Relaxed structures from a DFT study of Co(NO) adsorbed on Si-terminated CoSi2(111) precovered with 2.7 Co per nm²

They can include metastable forms and reference structures, such as a clean host or a free molecule. Learned potentials proposed many of the starting structures, and made any amorphous part.

A slab (Co40NOSi72, net moment 1.3 μB), relaxed in rev-vdW-DF2 with the first 54 atoms held:
114
Lattice="11.3475 0 0 -5.6737 9.8272 0 0 0 27.5" pbc="T T F"
Si 0 2.184 6
Si 3.783 2.184 6
Si 7.565 2.184 6
Si -1.891 5.46 6
Si 1.891 5.46 6
Si 5.674 5.46 6
Si -3.782 8.735 6
Si 0 8.735 6
Si 3.783 8.735 6
Co 1.891 1.092 6.772
Co 5.674 1.092 6.772
Co 9.456 1.092 6.772
Co 0 4.368 6.772
Co 3.783 4.368 6.772
Co 7.565 4.368 6.772
Co -1.891 7.643 6.772
Co 1.891 7.643 6.772
Co 5.674 7.643 6.772
Si 0 0 7.544
Si 3.783 0 7.544
Si 7.565 0 7.544
Si -1.891 3.276 7.544
Si 1.891 3.276 7.544
Si 5.674 3.276 7.544
Si -3.783 6.552 7.544
Si 0 6.552 7.544
Si 3.783 6.552 7.544
Si 1.891 1.092 9.088
Si 5.674 1.092 9.088
Si 9.456 1.092 9.088
Si 0 4.368 9.088
Si 3.783 4.368 9.088
Si 7.565 4.368 9.088
Si -1.891 7.643 9.088
Si 1.891 7.643 9.088
Si 5.674 7.643 9.088
Co 0 0 9.861
Co 3.783 0 9.861
Co 7.565 0 9.861
Co -1.891 3.276 9.861
Co 1.891 3.276 9.861
Co 5.674 3.276 9.861
Co -3.783 6.552 9.861
Co 0 6.552 9.861
Co 3.783 6.552 9.861
Si 0 2.184 10.633
Si 3.783 2.184 10.633
Si 7.565 2.184 10.633
Si -1.891 5.46 10.633
Si 1.891 5.46 10.633
Si 5.674 5.46 10.633
Si -3.782 8.735 10.633
Si 0 8.735 10.633
Si 3.783 8.735 10.633
Si -1.868 3.257 12.194
Si 1.913 3.26 12.183
Si 5.7 3.26 12.184
Si -3.76 6.537 12.18
Si 0.025 6.537 12.18
Si 3.807 6.54 12.194
Si -5.652 9.811 12.187
Si -1.867 9.807 12.171
Si 1.917 9.811 12.188
Co 3.803 2.158 12.93
Co 1.905 5.445 12.936
Co 5.702 5.445 12.938
Co -1.871 5.451 12.942
Co -3.758 8.723 12.947
Co 0.018 8.723 12.946
Co 0.024 2.165 12.957
Co 7.583 2.165 12.957
Co 3.804 8.73 12.95
Si 1.895 1.089 13.744
Si 5.707 1.089 13.744
Si 9.475 1.087 13.742
Si 0.02 4.349 13.732
Si 7.581 4.35 13.732
Si 3.799 4.369 13.716
Si -1.873 7.623 13.745
Si 1.92 7.624 13.741
Si 5.681 7.625 13.742
Si 3.804 2.163 15.151
Si 1.909 5.441 15.248
Si -1.869 5.491 15.204
Si -3.72 8.727 15.164
Si -0.021 8.726 15.165
Si 0.053 2.168 15.275
Si 7.558 2.167 15.277
Si 5.699 5.441 15.252
Si 3.806 8.712 15.263
Co 0.011 4.367 16.04
Co 3.804 4.36 16.022
Co 7.597 4.367 16.039
Co 1.931 1.08 16.08
Co 5.68 1.085 16.081
Co 9.48 1.084 16.064
Co -1.872 7.62 16.102
Co 1.921 7.614 16.063
Co 5.692 7.614 16.066
Si 3.803 6.526 16.647
Si 7.65 0.019 16.818
Si 11.301 0.018 16.82
Si 9.474 3.213 16.751
Si 1.876 3.313 16.779
Si 5.727 3.314 16.779
Si 0.05 6.497 16.899
Si 7.554 6.493 16.906
Si -1.868 9.802 17.125
Co 0.106 8.727 17.349
Co 3.801 2.236 17.368
Co -3.848 8.727 17.351
Co -1.871 5.35 17.595
N -1.867 5.316 19.238
O -1.871 5.248 20.401
